Relaxed structures: Fm-3m CaS(100) on Pnma Sb2Se3(101)

4 cells of CaS(100) on 1 of Sb2Se3(101), with [011] along [010]; the film is strained by +3.9% and −0.7% in the plane and −0.4% along its normal. The learned potential PET-MAD placed the film on the substrate, for up to three pairs of terminations. DFT then relaxed up to 6 Å on each side of the interface, with the rest of the substrate held and the rest of the film rigid, and the same atoms of each slab alone.

The interface (28 Ca, 28 S, 24 Sb and 36 Se atoms), relaxed in r2SCAN+rVV10:
116
Lattice="3.9915 0 0 0 16.7098 0 0 0 57.6" pbc="T T F"
Se 2.996 14.915 6.526
Se 0.998 11.791 7.784
Se 0.988 8.284 8.222
Sb 1.002 14.415 8.183
Sb 2.983 6.592 8.683
Se 0.995 4.117 9.647
Sb 2.994 11.035 9.611
Sb 2.987 1.997 10.261
Se 2.996 13.41 10.621
Se 0.995 0.184 10.986
Se 2.987 6.963 11.28
Se 1.001 10.396 11.795
Sb 0.987 5.099 12.026
Se 2.994 2.97 12.656
Sb 0.998 12.845 12.672
Sb 0.998 0.626 13.636
Se 2.994 15.548 13.799
Sb 2.994 9.497 14.137
Se 2.994 12.143 14.514
Se 2.994 6.311 14.709
Se 0.998 9.389 15.93
Se 0.998 3.556 16.124
Sb 0.998 6.202 16.501
Se 0.998 0.151 16.839
Sb 2.994 15.073 17.002
Sb 2.994 2.855 17.966
Se 0.998 12.729 17.982
Sb 2.994 10.597 18.598
Se 2.994 5.293 18.873
Se 0.998 8.777 19.355
Se 2.994 15.53 19.635
Se 0.998 2.304 20.116
Sb 0.998 13.71 20.392
Sb 0.998 4.742 21.023
Se 2.994 11.578 21.007
Sb 0.998 9.234 21.988
Se 2.994 7.446 22.151
Sb 2.994 1.395 22.488
Se 2.994 4.041 22.865
Se 2.994 14.918 23.06
Se 0.998 1.286 24.281
Se 0.998 12.164 24.475
Sb 0.998 14.809 24.852
Se 0.998 8.759 25.19
Sb 2.994 6.971 25.353
Sb 2.994 11.462 26.317
Se 1.124 4.533 26.489
Sb 3.151 2.377 27.268
Se 2.973 13.83 27.388
Se 3.104 7.373 27.992
Se 1.163 0.611 28.1
Se 0.934 10.808 28.312
Sb 1.119 5.576 28.858
Sb 0.84 13.116 29.534
Se 3.135 3.525 29.611
Sb 2.938 9.478 30.183
Sb 1.265 1.137 30.814
Se 3.248 16.075 31.082
Se 2.955 12.077 31.209
Se 0.858 8.067 31.328
S 1.499 1.741 33.84
Ca 3.545 3.899 34.107
S 1.577 5.884 34.088
Ca 3.579 8.058 34.131
S 1.503 14.269 34.125
Ca 3.488 16.259 34.092
S 1.587 10.138 34.184
Ca 3.553 12.187 34.184
Ca 1.533 1.732 36.877
S 3.539 3.796 36.88
Ca 1.555 5.932 36.89
S 3.555 7.995 36.929
Ca 1.556 10.11 36.927
Ca 1.536 14.274 36.908
S 3.526 16.402 36.897
S 3.542 12.207 36.965
S 1.545 1.746 39.733
Ca 3.541 3.835 39.733
S 1.545 5.924 39.733
Ca 3.541 8.013 39.733
S 1.545 10.101 39.733
Ca 3.541 12.19 39.733
S 1.545 14.279 39.733
Ca 3.541 16.368 39.733
Ca 1.545 1.746 42.564
S 3.541 3.835 42.564
Ca 1.545 5.924 42.564
S 3.541 8.013 42.564
Ca 1.545 10.101 42.564
S 3.541 12.19 42.564
Ca 1.545 14.279 42.564
S 3.541 16.368 42.564
S 1.545 1.746 45.395
Ca 3.541 3.835 45.395
S 1.545 5.924 45.395
Ca 3.541 8.013 45.395
S 1.545 10.101 45.395
Ca 3.541 12.19 45.395
S 1.545 14.279 45.395
Ca 3.541 16.368 45.395
Ca 1.548 1.746 48.237
S 3.541 3.834 48.201
Ca 1.548 5.924 48.237
S 3.541 8.012 48.201
Ca 1.548 10.101 48.237
S 3.541 12.189 48.201
Ca 1.548 14.279 48.237
S 3.541 16.367 48.201
Ca 3.544 3.832 50.975
Ca 3.544 8.01 50.975
Ca 3.544 12.187 50.975
Ca 3.544 16.365 50.975
S 1.548 1.745 51.058
S 1.548 5.922 51.058
S 1.548 10.1 51.058
S 1.548 14.277 51.058

The strained slab of Fm-3m CaS(100) alone (28 Ca and 28 S atoms), relaxed in r2SCAN+rVV10:
56
Lattice="3.9915 0 0 0 16.7098 0 0 0 30.24" pbc="T T F"
S 1.549 1.771 6.626
S 1.55 5.95 6.626
S 1.55 10.127 6.625
S 1.55 14.304 6.625
Ca 3.547 3.86 6.711
Ca 3.548 8.038 6.71
Ca 3.548 12.214 6.71
Ca 3.544 16.39 6.71
Ca 1.547 1.772 9.448
Ca 1.548 5.949 9.448
Ca 1.55 10.127 9.449
Ca 1.549 14.304 9.448
S 3.543 3.861 9.481
S 3.544 8.039 9.48
S 3.544 12.217 9.481
S 3.543 16.395 9.48
S 1.548 1.774 12.29
Ca 3.544 3.863 12.29
S 1.548 5.952 12.29
Ca 3.544 8.04 12.29
S 1.548 10.129 12.29
Ca 3.544 12.218 12.29
S 1.548 14.307 12.29
Ca 3.544 16.395 12.29
Ca 1.548 1.774 15.121
S 3.544 3.863 15.121
Ca 1.548 5.952 15.121
S 3.544 8.04 15.121
Ca 1.548 10.129 15.121
S 3.544 12.218 15.121
Ca 1.548 14.307 15.121
S 3.544 16.395 15.121
S 1.548 1.774 17.951
Ca 3.544 3.863 17.951
S 1.548 5.952 17.951
Ca 3.544 8.04 17.951
S 1.548 10.129 17.951
Ca 3.544 12.218 17.951
S 1.548 14.307 17.951
Ca 3.544 16.395 17.951
Ca 1.551 1.774 20.793
S 3.544 3.862 20.758
Ca 1.551 5.951 20.793
S 3.544 8.04 20.758
Ca 1.551 10.129 20.793
S 3.544 12.217 20.758
Ca 1.551 14.306 20.793
S 3.544 16.395 20.758
Ca 3.547 3.86 23.531
Ca 3.547 8.038 23.531
Ca 3.547 12.215 23.531
Ca 3.547 16.392 23.531
S 1.551 1.772 23.615
S 1.551 5.95 23.615
S 1.551 10.127 23.615
S 1.551 14.305 23.615
